Relaxed structures: P3121 Se(10-10) on C2/c Nb2O5(001)

3 cells of Se(10-10) on 2 of Nb2O5(001), with [0001] along [010]; the film is strained by −1.3% and −3.2% in the plane and +3.0% along its normal. The learned potential PET-MAD placed the film on the substrate, for up to three pairs of terminations. DFT then relaxed up to 6 Å on each side of the interface, with the rest of the substrate held and the rest of the film rigid, and the same atoms of each slab alone.

The strained slab of P3121 Se(10-10) alone (Se54), relaxed in r2SCAN+rVV10:
54
Lattice="4.868 0 0 0 12.77 0 0 0 34.56" pbc="T T F"
Se 0.056 2.793 6.675
Se 0.054 7.051 6.673
Se 0.053 11.306 6.676
Se 1.71 4.243 7.525
Se 1.709 8.498 7.527
Se 1.708 12.754 7.527
Se 3.351 2.777 8.428
Se 3.35 7.032 8.428
Se 3.349 11.288 8.431
Se 0.216 0.637 10.631
Se 0.216 4.893 10.631
Se 0.216 9.15 10.631
Se 1.858 2.109 11.516
Se 1.858 6.365 11.516
Se 1.858 10.622 11.516
Se 3.496 0.616 12.394
Se 3.496 4.872 12.394
Se 3.496 9.129 12.394
Se 0.236 2.746 14.478
Se 0.236 7.003 14.478
Se 0.236 11.26 14.478
Se 1.88 4.223 15.349
Se 1.88 8.48 15.349
Se 1.88 12.736 15.349
Se 3.496 2.744 16.239
Se 3.496 7.001 16.239
Se 3.496 11.258 16.239
Se 0.236 0.618 18.323
Se 0.236 4.875 18.323
Se 0.236 9.131 18.323
Se 1.88 2.095 19.194
Se 1.88 6.351 19.194
Se 1.88 10.608 19.194
Se 3.496 0.616 20.084
Se 3.496 4.872 20.084
Se 3.496 9.129 20.084
Se 0.236 2.746 22.167
Se 0.236 7.003 22.167
Se 0.236 11.26 22.167
Se 1.88 4.223 23.039
Se 1.88 8.48 23.039
Se 1.88 12.736 23.039
Se 3.52 2.77 23.923
Se 3.52 7.026 23.923
Se 3.52 11.283 23.923
Se 0.411 0.652 26.157
Se 0.411 4.909 26.157
Se 0.411 9.165 26.157
Se 2.029 2.109 27.089
Se 2.029 6.366 27.089
Se 2.029 10.623 27.089
Se 3.682 0.663 27.904
Se 3.682 4.92 27.904
Se 3.682 9.176 27.904
